Relaxed crystal structures

MnFe2Ge2 (Pmma), relaxed in r2SCAN:
{"group": "Pmma", "cell": {"a": 5.166, "b": 4.023, "c": 6.776}, "sites": [["Mn", "2a", 0, 0, 0], ["Fe", "2d", 0, 0.5, 0.5], ["Fe", "2f", 0.25, 0.5, 0.1817], ["Ge", "2e", 0.25, 0, 0.3779], ["Ge", "2f", 0.25, 0.5, 0.8206]]}

CuMn2Te3 (Imm2), relaxed in r2SCAN:
{"group": "Imm2", "cell": {"a": 12.995, "b": 4.342, "c": 6.176}, "sites": [["Cu", "2a", 0, 0, 0], ["Mn", "4c", 0.3358, 0, 0.9874], ["Te", "2b", 0, 0.5, 0.2216], ["Te", "4c", 0.34, 0.5, 0.251]]}

LiMn2Te3 (P6322), relaxed in r2SCAN:
{"group": "P6_322", "cell": {"a": 7.125, "c": 6.556}, "sites": [["Li", "2c", "1/3", "2/3", 0.25], ["Mn", "2b", 0, 0, 0.25], ["Mn", "2d", "1/3", "2/3", 0.75], ["Te", "6g", 0.3301, 0, 0]]}

Li3Mn5Te8 (P-4m2), relaxed in r2SCAN:
{"group": "P-4m2", "cell": {"a": 8.65, "c": 6.567}, "sites": [["Li", "1a", 0, 0, 0], ["Li", "2g", 0, 0.5, -0.0066], ["Mn", "1b", 0.5, 0.5, 0], ["Mn", "4i", 0.2492, 0.2492, 0.5], ["Te", "4j", 0.2505, 0, 0.2628], ["Te", "4k", 0.2521, 0.5, 0.2512]]}

Cu2ZnMn5Te8 (P-4m2), relaxed in r2SCAN:
{"group": "P-4m2", "cell": {"a": 8.736, "c": 6.147}, "sites": [["Zn", "1a", 0, 0, 0], ["Cu", "2g", 0, 0.5, -0.0028], ["Mn", "1b", 0.5, 0.5, 0], ["Mn", "4i", 0.2478, 0.2478, 0.5], ["Te", "4j", 0.2539, 0, 0.236], ["Te", "4k", 0.2407, 0.5, 0.2424]]}

LiCu2Mn5Te8 (P-4m2), relaxed in r2SCAN:
{"group": "P-4m2", "cell": {"a": 8.765, "c": 6.12}, "sites": [["Li", "1a", 0, 0, 0], ["Cu", "2g", 0, 0.5, -0.0067], ["Mn", "1b", 0.5, 0.5, 0], ["Mn", "4i", 0.2482, 0.2482, 0.5], ["Te", "4j", 0.2605, 0, 0.2473], ["Te", "4k", 0.2406, 0.5, 0.239]]}

Mn4AsTe3 (P-43m), relaxed in r2SCAN:
{"group": "P-43m", "cell": {"a": 6.16}, "sites": [["As", "1a", 0, 0, 0], ["Te", "3c", 0, 0.5, 0.5], ["Mn", "4e", 0.235, 0.235, 0.235]]}

LiCu2Mn6Te9 (Imm2), relaxed in r2SCAN:
{"group": "Imm2", "cell": {"a": 13.082, "b": 13.2, "c": 6.17}, "sites": [["Li", "2a", 0, 0, 0.0055], ["Cu", "4d", 0, 0.3362, -0.0016], ["Mn", "4c", 0.3368, 0, 0.9891], ["Mn", "8e", 0.3345, 0.3318, 0.9898], ["Te", "4d", 0, 0.1773, 0.2356], ["Te", "2b", 0, 0.5, 0.222], ["Te", "4c", 0.3325, 0.5, 0.24], ["Te", "8e", 0.3404, 0.1657, 0.2512]]}

LiCu2Mn6Te9 (Imm2), relaxed in r2SCAN:
{"group": "Imm2", "cell": {"a": 13.097, "b": 4.373, "c": 18.561}, "sites": [["Li", "2a", 0, 0, 0.9992], ["Cu", "2a", 0, 0, 0.3336], ["Cu", "2a", 0, 0, 0.6662], ["Mn", "4c", 0.3367, 0, 0.9961], ["Mn", "4c", 0.3347, 0, 0.3272], ["Mn", "4c", 0.3345, 0, 0.6641], ["Te", "2b", 0, 0.5, 0.0827], ["Te", "2b", 0, 0.5, 0.4074], ["Te", "2b", 0, 0.5, 0.74], ["Te", "4c", 0.1682, 0, 0.9122], ["Te", "4c", 0.1587, 0, 0.2508], ["Te", "4c", 0.1602, 0, 0.584]]}

LiCu2Mn6Te9 (Cm), relaxed in PBEsol:
{"group": "Cm", "cell": {"a": 18.816, "b": 12.661, "c": 4.227, "beta": 101.27}, "sites": [["Li", "2a", 0, 0, 0], ["Cu", "2a", 0.3321, 0, 0.3056], ["Cu", "2a", 0.665, 0, 0.6421], ["Mn", "4b", 0.0004, 0.3379, 0.9684], ["Mn", "4b", 0.1704, 0.1656, 0.6419], ["Mn", "4b", 0.3331, 0.3326, 0.2987], ["Te", "2a", 0.2556, 0, 0.7378], ["Te", "2a", 0.5887, 0, 0.0715], ["Te", "2a", 0.9115, 0, 0.4269], ["Te", "4b", 0.0866, 0.1735, 0.0677], ["Te", "4b", 0.2477, 0.3395, 0.7215], ["Te", "4b", 0.4144, 0.1618, 0.3917]]}

LiCu2Mn6Te9 (Pmmn), relaxed in r2SCAN:
{"group": "Pmmn", "origin": 1, "cell": {"a": 12.77, "b": 12.585, "c": 6.377}, "sites": [["Li", "2a", 0, 0, -0.0106], ["Cu", "4e", 0, 0.3343, -0.0041], ["Mn", "4f", 0.338, 0, 0.9983], ["Mn", "8g", 0.3354, 0.3315, 1.0095], ["Te", "4f", 0.1707, 0, 0.253], ["Te", "8g", 0.1618, 0.3333, 0.2611], ["Te", "2b", 0, 0.5, 0.7427], ["Te", "4e", 0, 0.1776, 0.7316]]}

LiCu2Mn6Te9 (P3m1), relaxed in r2SCAN:
{"group": "P3m1", "cell": {"a": 4.105, "c": 30.388}, "sites": [["Te", "1a", 0, 0, 0], ["Mn", "1c", "2/3", "1/3", 0.0502], ["Te", "1b", "1/3", "2/3", 0.1085], ["Mn", "1c", "2/3", "1/3", 0.1616], ["Te", "1a", 0, 0, 0.2188], ["Cu", "1b", "1/3", "2/3", 0.2535], ["Te", "1b", "1/3", "2/3", 0.336], ["Mn", "1a", 0, 0, 0.3841], ["Te", "1c", "2/3", "1/3", 0.4414], ["Mn", "1a", 0, 0, 0.4957], ["Te", "1b", "1/3", "2/3", 0.5521], ["Cu", "1c", "2/3", "1/3", 0.5861], ["Te", "1c", "2/3", "1/3", 0.6687], ["Mn", "1b", "1/3", "2/3", 0.7157], ["Te", "1a", 0, 0, 0.7725], ["Mn", "1b", "1/3", "2/3", 0.8309], ["Te", "1c", "2/3", "1/3", 0.8792], ["Li", "1b", "1/3", "2/3", 0.9418]]}

LiCu2Mn6Te9 (Pmmn), relaxed in r2SCAN:
{"group": "Pmmn", "origin": 1, "cell": {"a": 12.634, "b": 12.548, "c": 6.611}, "sites": [["Li", "2a", 0, 0, 0.5048], ["Cu", "4e", 0, 0.3379, 0.9981], ["Mn", "4f", 0.3393, 0, 1.0023], ["Mn", "8g", 0.3404, 0.3334, 0.0087], ["Te", "4f", 0.1706, 0, 0.2449], ["Te", "8g", 0.1635, 0.3342, 0.2508], ["Te", "2b", 0, 0.5, 0.7427], ["Te", "4e", 0, 0.187, 0.7311]]}
